Relaxed structures from a DFT study of an adlayer of atomic O on Si-terminated Mo5Si3(110)

They can include metastable forms and reference structures, such as a clean host or a free molecule. Learned potentials proposed many of the starting structures, and made any amorphous part.

A slab (Mo30O10Si24), relaxed in rev-vdW-DF2 with the first 21 atoms held:
64
Lattice="10.0396 0 0 -0.743 10.012 0 0 0 22.5" pbc="T T F"
Si 9.141 0.834 6
Si 7.344 2.503 6
Si 5.547 4.172 6
Si 3.75 5.84 6
Si 1.953 7.509 6
Si 0.156 9.178 6
Mo 6.842 0.161 7.01
Mo 1.4 1.508 7.01
Mo 3.248 3.498 7.01
Mo 7.846 4.845 7.01
Mo -0.346 6.835 7.01
Mo 4.251 8.183 7.01
Si 4.121 0.834 7.129
Si 0.527 4.172 7.129
Si 6.973 7.509 7.129
Mo 8.93 2.409 8.058
Mo 5.758 2.597 8.058
Mo 5.335 5.746 8.058
Mo 2.164 5.935 8.058
Mo 1.741 9.083 8.058
Mo 8.61 9.272 8.058
Si 0.759 0.827 9.372
Si 7.483 0.842 9.373
Mo 1.412 3.35 9.406
Si 3.881 4.187 9.373
Si 7.21 4.162 9.404
Si 0.29 7.518 9.405
Si 3.618 7.493 9.373
Mo 6.088 8.331 9.407
Mo 5.006 0.014 9.465
Mo 3.238 1.655 9.464
Mo -0.353 4.988 9.493
Mo 7.852 6.693 9.493
Mo 8.92 2.401 10.807
Mo 5.733 2.57 10.821
Mo 5.329 5.735 10.807
Mo 2.171 5.945 10.807
Mo 1.768 9.112 10.821
Mo 8.62 9.28 10.807
Mo 6.823 0.078 11.701
Mo 1.42 1.591 11.7
Mo 3.168 3.474 11.701
Mo 4.334 8.209 11.7
Mo 7.899 4.902 11.786
Mo -0.399 6.778 11.787
Si 0.6 4.104 11.863
Si 6.9 7.577 11.863
Si 4.121 0.835 11.98
Si 9.141 0.835 12.768
Si 7.324 2.485 12.753
Si 5.53 4.151 12.753
Si 3.75 5.842 12.767
Si 1.97 7.531 12.752
Si 0.176 9.196 12.752
O 3.094 1.79 12.96
O -0.359 4.993 12.954
O 7.859 6.686 12.954
O 4.405 9.893 12.961
O 6.897 3.825 13.734
O 0.601 7.855 13.731
O 0.454 0.497 13.751
O 7.791 1.173 13.752
O 4.187 4.519 13.752
O 3.313 7.164 13.751

A slab (Mo30O10Si24), relaxed in rev-vdW-DF2 with the first 21 atoms held:
64
Lattice="10.0396 0 0 -0.743 10.012 0 0 0 22.5" pbc="T T F"
Si 9.141 0.834 6
Si 7.344 2.503 6
Si 5.547 4.172 6
Si 3.75 5.84 6
Si 1.953 7.509 6
Si 0.156 9.178 6
Mo 6.842 0.161 7.01
Mo 1.4 1.508 7.01
Mo 3.248 3.498 7.01
Mo 7.846 4.845 7.01
Mo -0.346 6.835 7.01
Mo 4.251 8.183 7.01
Si 4.121 0.834 7.129
Si 0.527 4.172 7.129
Si 6.973 7.509 7.129
Mo 8.93 2.409 8.058
Mo 5.758 2.597 8.058
Mo 5.335 5.746 8.058
Mo 2.164 5.935 8.058
Mo 1.741 9.083 8.058
Mo 8.61 9.272 8.058
Si 0.759 0.841 9.398
Si 7.477 0.847 9.368
Si 3.866 4.187 9.398
Si 7.2 4.157 9.381
Mo 9.666 5.008 9.411
Si 0.293 7.53 9.382
Si 3.613 7.5 9.368
Mo 6.076 8.341 9.4
Mo 4.995 0.024 9.473
Mo 3.228 1.664 9.486
Mo 1.392 3.369 9.482
Mo 7.841 6.702 9.468
Mo 8.889 2.424 10.803
Mo 5.718 2.58 10.826
Mo 5.32 5.753 10.808
Mo 2.147 5.974 10.803
Mo 1.755 9.124 10.826
Mo 8.601 9.288 10.808
Mo 6.824 0.078 11.697
Mo 7.898 4.913 11.719
Mo -0.408 6.779 11.72
Mo 4.334 8.207 11.696
Mo 1.414 1.596 11.772
Mo 3.161 3.477 11.773
Si 0.417 4.274 11.853
Si 6.925 7.554 11.872
Si 4.151 0.806 11.972
Si 9.137 0.849 12.758
Si 7.312 2.492 12.758
Si 5.544 4.17 12.752
Si 3.735 5.844 12.759
Si 1.962 7.542 12.759
Si 0.157 9.181 12.752
O 1.373 3.386 12.94
O 7.926 6.625 12.945
O 3.161 1.725 12.976
O 4.433 9.867 12.967
O 0.443 0.485 13.746
O 6.914 3.842 13.733
O 4.197 4.528 13.746
O 0.586 7.838 13.733
O 7.788 1.18 13.751
O 3.305 7.163 13.751

A slab (Mo30O12Si24), relaxed in rev-vdW-DF2 with the first 21 atoms held:
66
Lattice="10.0396 0 0 -0.743 10.012 0 0 0 22.5" pbc="T T F"
Si 9.141 0.834 6
Si 7.344 2.503 6
Si 5.547 4.172 6
Si 3.75 5.84 6
Si 1.953 7.509 6
Si 0.156 9.178 6
Mo 6.842 0.161 7.01
Mo 1.4 1.508 7.01
Mo 3.248 3.498 7.01
Mo 7.846 4.845 7.01
Mo -0.346 6.835 7.01
Mo 4.251 8.183 7.01
Si 4.121 0.834 7.129
Si 0.527 4.172 7.129
Si 6.973 7.509 7.129
Mo 8.93 2.409 8.058
Mo 5.758 2.597 8.058
Mo 5.335 5.746 8.058
Mo 2.164 5.935 8.058
Mo 1.741 9.083 8.058
Mo 8.61 9.272 8.058
Si 7.261 4.155 9.32
Si 3.569 7.493 9.348
Si 0.765 0.806 9.391
Si 7.52 0.827 9.355
Mo 1.394 3.321 9.428
Si 3.834 4.153 9.351
Mo 7.868 6.7 9.421
Si 0.326 7.544 9.386
Mo 6.069 8.287 9.411
Mo 5.011 0.008 9.47
Mo -0.321 5.008 9.494
Mo 3.253 1.612 9.55
Mo 5.827 2.513 10.66
Mo 5.321 5.675 10.672
Mo 1.757 9.095 10.829
Mo 8.623 9.27 10.773
Mo 8.865 2.437 10.914
Mo 2.173 5.973 10.87
Mo 9.514 6.766 11.637
Mo 4.288 8.091 11.632
Mo 6.208 10.01 11.649
Mo 1.385 1.589 11.713
Mo 3.261 3.588 11.714
Mo 7.573 4.904 11.687
Si 0.589 4.118 11.906
Si 6.893 7.52 11.889
Si 4.3 0.981 12.251
O 7.299 2.951 12.274
O 3.043 9.427 12.607
Si 0.209 9.072 12.772
O 7.871 6.542 12.903
Si 9.047 0.874 12.968
O 3.055 1.893 12.968
Si 5.318 4.389 13.007
Si 3.662 5.974 12.969
O 5.907 8.418 12.963
O 5.706 1.035 13.336
O 0.2 5.095 13.348
Si 1.311 6.378 13.374
Si 6.773 2.225 13.74
O 0.432 0.346 13.754
O 0.441 7.75 13.806
O 8.174 1.595 14.275
O 5.967 3.503 14.34
O 2.621 6.176 14.331

A slab (Mo30O12Si24), relaxed in rev-vdW-DF2 with the first 21 atoms held:
66
Lattice="10.0396 0 0 -0.743 10.012 0 0 0 22.5" pbc="T T F"
Si 9.141 0.834 6
Si 7.344 2.503 6
Si 5.547 4.172 6
Si 3.75 5.84 6
Si 1.953 7.509 6
Si 0.156 9.178 6
Mo 6.842 0.161 7.01
Mo 1.4 1.508 7.01
Mo 3.248 3.498 7.01
Mo 7.846 4.845 7.01
Mo -0.346 6.835 7.01
Mo 4.251 8.183 7.01
Si 4.121 0.834 7.129
Si 0.527 4.172 7.129
Si 6.973 7.509 7.129
Mo 8.93 2.409 8.058
Mo 5.758 2.597 8.058
Mo 5.335 5.746 8.058
Mo 2.164 5.935 8.058
Mo 1.741 9.083 8.058
Mo 8.61 9.272 8.058
Si 0.77 0.829 9.385
Si 7.473 0.84 9.385
Si 3.878 4.177 9.384
Si 7.216 4.166 9.385
Si 0.285 7.514 9.384
Si 3.621 7.504 9.385
Mo 5.002 0.016 9.47
Mo 3.24 1.652 9.47
Mo 1.408 3.354 9.469
Mo -0.354 4.99 9.47
Mo 7.853 6.691 9.47
Mo 6.092 8.327 9.47
Mo 8.911 2.389 10.794
Mo 5.778 2.617 10.794
Mo 5.316 5.725 10.794
Mo 2.183 5.955 10.794
Mo 1.723 9.062 10.794
Mo 8.629 9.293 10.794
Mo 6.808 0.123 11.76
Mo 1.435 1.546 11.76
Mo 3.214 3.461 11.76
Mo 7.881 4.882 11.76
Mo -0.38 6.799 11.76
Mo 4.286 8.219 11.76
Si 4.122 0.835 11.869
Si 0.527 4.172 11.868
Si 6.973 7.51 11.869
Si 9.142 0.834 12.758
Si 7.344 2.502 12.758
Si 5.548 4.171 12.758
Si 3.75 5.839 12.758
Si 1.953 7.508 12.759
Si 0.157 9.178 12.758
O 3.176 1.712 12.933
O 1.473 3.294 12.933
O 9.622 5.05 12.933
O 7.918 6.631 12.933
O 6.027 8.386 12.934
O 4.324 9.968 12.933
O 0.444 0.478 13.754
O 7.799 1.189 13.754
O 6.89 3.814 13.754
O 4.206 4.527 13.754
O 3.295 7.151 13.755
O 0.611 7.866 13.754

A slab (Mo30O12Si24), relaxed in rev-vdW-DF2 with the first 21 atoms held:
66
Lattice="10.0396 0 0 -0.743 10.012 0 0 0 22.5" pbc="T T F"
Si 9.141 0.834 6
Si 7.344 2.503 6
Si 5.547 4.172 6
Si 3.75 5.84 6
Si 1.953 7.509 6
Si 0.156 9.178 6
Mo 6.842 0.161 7.01
Mo 1.4 1.508 7.01
Mo 3.248 3.498 7.01
Mo 7.846 4.845 7.01
Mo -0.346 6.835 7.01
Mo 4.251 8.183 7.01
Si 4.121 0.834 7.129
Si 0.527 4.172 7.129
Si 6.973 7.509 7.129
Mo 8.93 2.409 8.058
Mo 5.758 2.597 8.058
Mo 5.335 5.746 8.058
Mo 2.164 5.935 8.058
Mo 1.741 9.083 8.058
Mo 8.61 9.272 8.058
Si 7.461 0.855 9.3
Mo 5 0.008 9.429
Si 0.758 0.829 9.382
Mo 1.423 3.34 9.391
Si 7.2 4.14 9.418
Si 3.901 4.172 9.362
Si 0.308 7.543 9.426
Si 3.609 7.489 9.358
Mo 6.094 8.306 9.449
Mo 3.258 1.637 9.512
Mo -0.35 4.986 9.47
Mo 7.866 6.673 9.479
Mo 8.88 2.353 10.741
Mo 5.342 5.722 10.789
Mo 2.165 5.94 10.794
Mo 8.644 9.254 10.788
Mo 5.757 2.528 10.892
Mo 1.842 9.139 10.895
Mo 6.949 0.147 11.58
Mo 4.32 8.239 11.648
Mo 1.392 1.591 11.718
Mo 3.127 3.488 11.687
Si 0.557 4.068 11.83
Mo 7.904 4.793 11.769
Mo -0.451 6.71 11.769
Si 6.906 7.534 11.947
O 3.209 9.7 12.604
Si 4.414 1.275 12.708
Si 5.531 4.23 12.738
Si 0.121 9.174 12.736
Si 3.738 5.879 12.752
Si 1.869 7.444 12.777
Si 9.094 0.982 12.864
O 9.66 4.937 12.95
O 5.945 8.595 12.926
O 7.848 6.604 12.977
O 2.926 1.983 13.089
Si 6.804 2.183 13.394
O 0.493 0.514 13.688
O 4.166 4.561 13.723
O 0.52 7.842 13.738
O 6.824 3.846 13.768
O 3.217 7.145 13.758
O 5.436 1.467 14.038
O 8.166 1.567 14.118

A slab (Mo30O14Si24), relaxed in rev-vdW-DF2 with the first 21 atoms held:
68
Lattice="10.0396 0 0 -0.743 10.012 0 0 0 22.5" pbc="T T F"
Si 9.141 0.834 6
Si 7.344 2.503 6
Si 5.547 4.172 6
Si 3.75 5.84 6
Si 1.953 7.509 6
Si 0.156 9.178 6
Mo 6.842 0.161 7.01
Mo 1.4 1.508 7.01
Mo 3.248 3.498 7.01
Mo 7.846 4.845 7.01
Mo -0.346 6.835 7.01
Mo 4.251 8.183 7.01
Si 4.121 0.834 7.129
Si 0.527 4.172 7.129
Si 6.973 7.509 7.129
Mo 8.93 2.409 8.058
Mo 5.758 2.597 8.058
Mo 5.335 5.746 8.058
Mo 2.164 5.935 8.058
Mo 1.741 9.083 8.058
Mo 8.61 9.272 8.058
Si 3.842 4.141 9.334
Si 7.244 4.164 9.333
Si 3.637 7.457 9.278
Si 0.74 0.848 9.42
Si 7.482 0.825 9.353
Mo 1.41 3.344 9.409
Mo 7.86 6.678 9.432
Si 0.328 7.539 9.408
Mo 6.082 8.3 9.443
Mo 3.249 1.611 9.543
Mo -0.328 5.013 9.456
Mo 4.224 9.97 9.469
Mo 5.835 2.469 10.632
Mo 8.555 9.151 10.646
Mo 5.314 5.652 10.667
Mo 2.26 6.094 10.847
Mo 8.865 2.343 10.894
Mo 1.597 9.17 10.968
Mo 4.092 8.124 11.56
Mo 6.206 9.92 11.645
Mo 1.534 1.781 11.72
Mo 3.313 3.725 11.715
Mo 7.732 4.922 11.701
Mo -0.321 6.67 11.709
Si 0.632 4.169 11.814
Si 6.726 7.391 11.892
O 7.282 2.95 12.229
Si 4.352 1.093 12.275
O 3.039 9.545 12.594
O 9.555 4.859 12.902
O 7.886 6.681 12.873
O 5.769 8.4 12.9
O 3.174 2.029 13.017
O 8.453 9.507 13.008
Si 9.217 1.216 13.11
Si 5.459 4.613 13.132
Si 0.17 9.453 13.083
Si 3.366 5.832 13.184
O 5.765 1.048 13.351
Si 1.177 7.202 13.511
O 0.766 1.07 13.698
Si 6.783 2.286 13.714
O 4.817 5.877 14.018
O 8.184 1.728 14.324
O 6.016 3.558 14.339
O 2.283 6.349 14.361
O 0.796 8.581 14.352

A slab (Mo30O14Si24), relaxed in rev-vdW-DF2 with the first 21 atoms held:
68
Lattice="10.0396 0 0 -0.743 10.012 0 0 0 22.5" pbc="T T F"
Si 9.141 0.834 6
Si 7.344 2.503 6
Si 5.547 4.172 6
Si 3.75 5.84 6
Si 1.953 7.509 6
Si 0.156 9.178 6
Mo 6.842 0.161 7.01
Mo 1.4 1.508 7.01
Mo 3.248 3.498 7.01
Mo 7.846 4.845 7.01
Mo -0.346 6.835 7.01
Mo 4.251 8.183 7.01
Si 4.121 0.834 7.129
Si 0.527 4.172 7.129
Si 6.973 7.509 7.129
Mo 8.93 2.409 8.058
Mo 5.758 2.597 8.058
Mo 5.335 5.746 8.058
Mo 2.164 5.935 8.058
Mo 1.741 9.083 8.058
Mo 8.61 9.272 8.058
Si 3.834 4.129 9.328
Si 7.252 4.162 9.311
Mo 7.851 6.657 9.338
Si 3.606 7.487 9.293
Si 0.754 0.845 9.441
Si 7.502 0.806 9.371
Si 0.309 7.561 9.391
Mo 6.08 8.293 9.429
Mo 1.398 3.342 9.457
Mo -0.311 5.015 9.478
Mo 4.242 9.994 9.509
Mo 3.248 1.616 9.568
Mo 5.847 2.467 10.6
Mo 5.277 5.644 10.66
Mo 8.579 9.151 10.671
Mo 2.211 6.073 10.819
Mo 8.858 2.369 10.914
Mo 1.605 9.143 10.968
Mo 7.612 4.934 11.641
Mo 4.195 8.098 11.57
Mo 3.328 3.747 11.716
Mo -0.476 6.706 11.651
Mo 6.293 9.872 11.691
Mo 1.591 1.779 11.755
Si 6.898 7.343 11.805
Si 0.294 4.193 11.957
Si 4.392 0.957 12.226
O 7.233 2.959 12.219
O 3.058 9.444 12.633
O 1.524 3.573 12.897
O 5.89 8.272 12.882
O 3.312 1.969 12.975
O 9.258 5.065 12.987
O 8.33 9.618 13.006
Si 9.238 1.328 13.144
Si 3.417 5.905 13.123
Si 0.066 9.436 13.054
Si 5.554 4.722 13.212
O 5.826 1.002 13.299
Si 1.161 7.212 13.35
O 0.768 1.024 13.718
Si 6.761 2.295 13.708
O 4.778 5.889 14.102
O 2.247 6.37 14.233
O 8.179 1.814 14.347
O 5.94 3.525 14.347
O 0.672 8.504 14.283

A slab (Mo30O14Si24), relaxed in rev-vdW-DF2 with the first 21 atoms held:
68
Lattice="10.0396 0 0 -0.743 10.012 0 0 0 22.5" pbc="T T F"
Si 9.141 0.834 6
Si 7.344 2.503 6
Si 5.547 4.172 6
Si 3.75 5.84 6
Si 1.953 7.509 6
Si 0.156 9.178 6
Mo 6.842 0.161 7.01
Mo 1.4 1.508 7.01
Mo 3.248 3.498 7.01
Mo 7.846 4.845 7.01
Mo -0.346 6.835 7.01
Mo 4.251 8.183 7.01
Si 4.121 0.834 7.129
Si 0.527 4.172 7.129
Si 6.973 7.509 7.129
Mo 8.93 2.409 8.058
Mo 5.758 2.597 8.058
Mo 5.335 5.746 8.058
Mo 2.164 5.935 8.058
Mo 1.741 9.083 8.058
Mo 8.61 9.272 8.058
Si 7.212 4.192 9.316
Si 3.64 7.449 9.335
Si 7.476 0.836 9.364
Si 0.759 0.872 9.405
Si 3.848 4.13 9.354
Mo 7.872 6.695 9.418
Si 0.316 7.504 9.396
Mo 3.25 1.633 9.503
Mo 1.406 3.361 9.491
Mo -0.353 4.99 9.465
Mo 6.091 8.314 9.464
Mo 4.225 9.994 9.475
Mo 5.888 2.486 10.615
Mo 8.558 9.209 10.613
Mo 5.292 5.635 10.667
Mo 2.214 6.005 10.796
Mo 8.899 2.384 10.882
Mo 1.601 9.123 10.897
Mo 4.028 8.274 11.595
Mo 7.78 4.906 11.655
Mo -0.436 6.798 11.732
Mo 6.282 9.909 11.689
Mo 1.607 1.671 11.753
Mo 3.408 3.615 11.767
Si 0.589 4.241 11.92
Si 6.595 7.348 11.903
Si 4.459 0.776 12.102
O 7.315 2.951 12.219
O 7.809 6.682 12.827
Si -0.054 9.29 12.847
O 3.375 1.745 12.921
O 9.498 4.989 12.919
Si 1.733 7.528 12.898
O 5.718 8.382 12.928
O 8.203 9.612 12.908
O 1.635 3.408 12.95
Si 3.557 5.901 13.043
Si 9.302 1.281 13.126
Si 5.487 4.49 13.114
O 5.905 0.989 13.303
O 0.783 0.765 13.71
Si 6.855 2.25 13.713
O 0.254 7.919 13.738
O 4.948 5.812 13.97
O 2.52 6.693 14.096
O 8.292 1.805 14.34
O 6.07 3.5 14.349

A slab (Mo30O14Si24), relaxed in rev-vdW-DF2 with the first 21 atoms held:
68
Lattice="10.0396 0 0 -0.743 10.012 0 0 0 22.5" pbc="T T F"
Si 9.141 0.834 6
Si 7.344 2.503 6
Si 5.547 4.172 6
Si 3.75 5.84 6
Si 1.953 7.509 6
Si 0.156 9.178 6
Mo 6.842 0.161 7.01
Mo 1.4 1.508 7.01
Mo 3.248 3.498 7.01
Mo 7.846 4.845 7.01
Mo -0.346 6.835 7.01
Mo 4.251 8.183 7.01
Si 4.121 0.834 7.129
Si 0.527 4.172 7.129
Si 6.973 7.509 7.129
Mo 8.93 2.409 8.058
Mo 5.758 2.597 8.058
Mo 5.335 5.746 8.058
Mo 2.164 5.935 8.058
Mo 1.741 9.083 8.058
Mo 8.61 9.272 8.058
Si 3.605 7.544 9.319
Si 0.775 0.775 9.389
Si 7.459 0.843 9.403
Mo 3.259 1.638 9.399
Si 3.927 4.182 9.351
Si 7.181 4.192 9.395
Si 0.286 7.529 9.403
Mo 6.101 8.3 9.449
Mo 4.284 10.002 9.372
Mo 1.428 3.332 9.471
Mo -0.331 4.99 9.494
Mo 7.846 6.677 9.484
Mo 9.011 2.509 10.648
Mo 2.255 5.865 10.618
Mo 5.828 2.579 10.807
Mo 5.266 5.7 10.911
Mo 1.637 9.025 10.873
Mo 8.544 9.32 10.908
Mo 3.408 3.307 11.629
Mo 4.11 8.209 11.644
Mo 1.41 1.522 11.676
Mo 7.931 4.793 11.745
Mo -0.284 6.788 11.744
Mo 5.915 9.976 11.714
Si 4.173 0.81 11.757
Si 0.922 4.15 12.046
Si 6.91 7.438 11.996
O 3.626 6.287 12.277
Si 8.969 1.002 12.819
O 3.186 1.637 12.882
O 8.505 2.708 12.861
O -0.317 4.971 12.851
O 2.567 8.591 12.902
O 7.988 6.607 12.98
O 5.767 8.286 12.966
Si -0.096 9.378 12.958
Si 6.864 2.249 13.068
Si 5.466 4.281 13.094
O 2.226 4.271 13.298
Si 1.419 7.538 13.529
O 7.473 0.76 13.658
O 0.365 0.967 13.671
Si 3.175 5.537 13.755
O 6.215 3.22 14.194
O 4.604 5.086 14.327
O 0.425 8.601 14.33
O 2.274 6.588 14.587

A slab (Mo30O16Si24), relaxed in rev-vdW-DF2 with the first 21 atoms held:
70
Lattice="10.0396 0 0 -0.743 10.012 0 0 0 22.5" pbc="T T F"
Si 9.141 0.834 6
Si 7.344 2.503 6
Si 5.547 4.172 6
Si 3.75 5.84 6
Si 1.953 7.509 6
Si 0.156 9.178 6
Mo 6.842 0.161 7.01
Mo 1.4 1.508 7.01
Mo 3.248 3.498 7.01
Mo 7.846 4.845 7.01
Mo -0.346 6.835 7.01
Mo 4.251 8.183 7.01
Si 4.121 0.834 7.129
Si 0.527 4.172 7.129
Si 6.973 7.509 7.129
Mo 8.93 2.409 8.058
Mo 5.758 2.597 8.058
Mo 5.335 5.746 8.058
Mo 2.164 5.935 8.058
Mo 1.741 9.083 8.058
Mo 8.61 9.272 8.058
Si 7.495 0.842 9.347
Si 0.725 0.868 9.297
Si 3.624 7.519 9.321
Si 3.926 4.141 9.383
Si 7.209 4.188 9.387
Si 0.232 7.49 9.361
Mo 5.022 0.023 9.518
Mo 3.253 1.622 9.457
Mo -0.342 4.97 9.489
Mo 7.846 6.665 9.511
Mo 6.09 8.299 9.465
Mo 1.393 3.345 9.582
Mo 2.206 5.824 10.588
Mo 1.737 8.995 10.636
Mo 5.8 2.527 10.658
Mo 8.656 9.364 10.728
Mo 8.804 2.435 10.807
Mo 5.145 5.817 10.871
Mo 1.556 1.28 11.584
Mo 6.973 0.106 11.675
Mo 3.42 3.267 11.716
Mo -0.228 6.849 11.732
Mo 4.269 8.245 11.655
Mo 7.812 4.991 11.782
Si 7.104 7.709 11.892
Si 0.682 3.956 12.107
O 3.556 6.275 12.249
O 7.253 3.028 12.302
Si 4.389 0.667 12.429
O 6.005 5.325 12.717
O 0.074 2.4 12.799
O 9.628 4.988 12.836
Si -0.043 9.15 12.827
O 8.046 6.728 12.885
O 5.956 8.409 12.924
O 3.108 1.627 12.974
Si 1.999 8.282 13.117
Si 9.071 1.027 13.243
O 1.988 4.321 13.221
O 5.798 1.052 13.392
Si 5.008 4.236 13.537
O 3.337 9.255 13.474
Si 2.846 5.668 13.667
Si 6.8 2.291 13.783
O 9.238 9.954 14.1
O 2.067 6.985 14.185
O 8.153 1.742 14.453
O 6.008 3.43 14.593
O 4.077 5.162 14.58

A slab (Mo30O16Si24), relaxed in rev-vdW-DF2 with the first 21 atoms held:
70
Lattice="10.0396 0 0 -0.743 10.012 0 0 0 22.5" pbc="T T F"
Si 9.141 0.834 6
Si 7.344 2.503 6
Si 5.547 4.172 6
Si 3.75 5.84 6
Si 1.953 7.509 6
Si 0.156 9.178 6
Mo 6.842 0.161 7.01
Mo 1.4 1.508 7.01
Mo 3.248 3.498 7.01
Mo 7.846 4.845 7.01
Mo -0.346 6.835 7.01
Mo 4.251 8.183 7.01
Si 4.121 0.834 7.129
Si 0.527 4.172 7.129
Si 6.973 7.509 7.129
Mo 8.93 2.409 8.058
Mo 5.758 2.597 8.058
Mo 5.335 5.746 8.058
Mo 2.164 5.935 8.058
Mo 1.741 9.083 8.058
Mo 8.61 9.272 8.058
Mo 7.886 6.678 9.346
Si 0.779 0.867 9.393
Si 7.45 0.878 9.443
Si 7.213 4.126 9.414
Si 3.825 4.191 9.376
Mo -0.327 5.007 9.362
Si 3.645 7.436 9.381
Si 0.332 7.528 9.377
Mo 6.095 8.348 9.352
Mo 4.243 9.997 9.388
Mo 3.263 1.628 9.518
Mo 1.414 3.341 9.451
Mo 5.589 2.477 10.738
Mo 5.401 5.694 10.682
Mo 8.66 9.303 10.688
Mo 1.906 9.168 10.824
Mo 8.78 2.453 10.979
Mo 2.138 6.08 11.027
Mo 7.958 5.095 11.656
Mo -0.397 6.819 11.661
Si 7.076 7.54 11.659
Mo 4.517 8.036 11.688
Mo 1.354 1.604 11.769
Mo 3.107 3.603 11.753
Si 0.346 4.318 11.774
Mo 6.138 9.946 11.76
O 5.09 4.056 12.303
O 2.508 7.751 12.302
O 5.378 1.181 12.424
Si 3.835 0.572 12.605
Si 0.023 9.251 12.674
O 1.298 3.425 12.819
O 2.923 5.352 12.855
O 3.043 1.953 13.066
Si 9.064 1.133 13.259
Si 7.716 3.068 13.446
O 7.801 0.122 13.531
O 4.864 7.115 13.466
O 7.205 4.75 13.647
O 0.519 0.543 13.726
O 0.531 8.115 13.829
Si 5.64 4.122 13.893
Si 2.171 8.165 13.928
O 2.923 9.602 14.009
Si 3.781 6.085 14.06
O 8.906 2.423 14.346
O 6.267 2.689 14.287
O 4.582 4.88 14.85
O 2.694 6.981 14.914

A slab (Mo30O16Si24), relaxed in rev-vdW-DF2 with the first 21 atoms held:
70
Lattice="10.0396 0 0 -0.743 10.012 0 0 0 22.5" pbc="T T F"
Si 9.141 0.834 6
Si 7.344 2.503 6
Si 5.547 4.172 6
Si 3.75 5.84 6
Si 1.953 7.509 6
Si 0.156 9.178 6
Mo 6.842 0.161 7.01
Mo 1.4 1.508 7.01
Mo 3.248 3.498 7.01
Mo 7.846 4.845 7.01
Mo -0.346 6.835 7.01
Mo 4.251 8.183 7.01
Si 4.121 0.834 7.129
Si 0.527 4.172 7.129
Si 6.973 7.509 7.129
Mo 8.93 2.409 8.058
Mo 5.758 2.597 8.058
Mo 5.335 5.746 8.058
Mo 2.164 5.935 8.058
Mo 1.741 9.083 8.058
Mo 8.61 9.272 8.058
Si 3.593 7.537 9.325
Mo 5.035 0.03 9.425
Si 0.758 0.81 9.366
Si 7.502 0.842 9.385
Si 3.936 4.177 9.369
Si 7.185 4.229 9.373
Si 0.285 7.494 9.383
Mo 3.277 1.65 9.453
Mo 1.429 3.34 9.484
Mo -0.335 4.976 9.477
Mo 7.87 6.695 9.525
Mo 6.052 8.257 9.484
Mo 5.805 2.515 10.647
Mo 2.272 5.814 10.63
Mo 1.701 9.017 10.74
Mo 8.98 2.482 10.8
Mo 8.501 9.344 10.837
Mo 5.222 5.811 10.857
Mo 5.844 9.999 11.617
Mo 1.488 1.515 11.656
Mo 3.471 3.25 11.674
Mo 7.917 4.895 11.741
Mo -0.251 6.751 11.716
Mo 3.999 8.209 11.693
Si 7.019 7.683 12
Si 0.854 4.128 12.06
O 7.286 2.829 12.245
O 3.644 6.2 12.307
O 6.099 5.182 12.632
Si 0.074 9.217 12.671
Si 9.184 0.933 12.824
O 9.666 4.948 12.887
O 8.034 6.692 12.9
O 3.179 1.696 12.97
O 5.797 8.32 12.976
Si 4.187 0.373 13.069
O 2.067 4.351 13.347
O 5.748 0.934 13.531
Si 5.191 4.064 13.505
O 0.616 0.632 13.62
Si 6.892 2.096 13.736
Si 2.278 8.204 13.724
Si 3.074 5.562 13.802
O 0.589 8.092 13.777
O 8.277 1.391 14.159
O 2.84 9.591 14.425
O 6.255 3.309 14.563
O 4.326 4.942 14.603
O 2.559 6.845 14.614

A slab (Mo30O20Si24), relaxed in rev-vdW-DF2 with the first 21 atoms held:
74
Lattice="10.0396 0 0 -0.743 10.012 0 0 0 22.5" pbc="T T F"
Si 9.141 0.834 6
Si 7.344 2.503 6
Si 5.547 4.172 6
Si 3.75 5.84 6
Si 1.953 7.509 6
Si 0.156 9.178 6
Mo 6.842 0.161 7.01
Mo 1.4 1.508 7.01
Mo 3.248 3.498 7.01
Mo 7.846 4.845 7.01
Mo -0.346 6.835 7.01
Mo 4.251 8.183 7.01
Si 4.121 0.834 7.129
Si 0.527 4.172 7.129
Si 6.973 7.509 7.129
Mo 8.93 2.409 8.058
Mo 5.758 2.597 8.058
Mo 5.335 5.746 8.058
Mo 2.164 5.935 8.058
Mo 1.741 9.083 8.058
Mo 8.61 9.272 8.058
Si 0.827 0.862 9.297
Mo 6.101 8.365 9.309
Mo 4.999 0.016 9.4
Si 7.451 0.852 9.381
Mo 1.45 3.354 9.442
Si 7.174 4.223 9.405
Mo 7.89 6.692 9.431
Si 0.275 7.477 9.394
Si 3.642 7.455 9.413
Mo 3.275 1.672 9.5
Si 3.892 4.21 9.484
Mo -0.345 4.962 9.473
Mo 8.935 2.515 10.608
Mo 5.435 5.829 10.691
Mo 1.828 9.016 10.661
Mo 8.708 9.385 10.671
Mo 5.753 2.677 10.907
Mo 2.051 5.98 10.866
Mo 1.238 1.39 11.631
Si 7.049 7.707 11.646
Mo 4.506 8.162 11.672
Mo 6.058 9.966 11.653
Mo 2.917 3.331 11.79
Si 0.352 4.335 11.911
Mo 7.759 4.792 11.877
Mo -0.415 7.033 11.887
Si 3.844 0.527 12.205
O 7.597 2.741 12.243
O 5.356 1.234 12.341
O 1.607 7.579 12.352
O 4.812 3.663 12.582
O 1.105 3.142 12.807
O 2.66 5.169 12.772
O 7.743 6.681 12.772
O 4.856 6.533 12.931
O 2.901 1.628 13.022
O 9.567 5.188 13.085
O 0.134 0.417 13.256
O 3.375 9.236 13.389
O 7.447 0.685 13.576
Si 3.7 5.852 13.839
Si 2.212 8.174 13.843
Si -0.481 8.74 13.795
O 6.989 4.238 13.921
Si 7.331 2.444 13.972
Si 5.386 3.795 14.126
Si 8.911 0.633 14.326
O 0.962 8.8 14.622
O 2.877 6.971 14.689
O 5.845 2.362 14.763
O 8.723 2.176 14.875
O 4.345 4.766 14.888
O 8.421 9.174 14.989
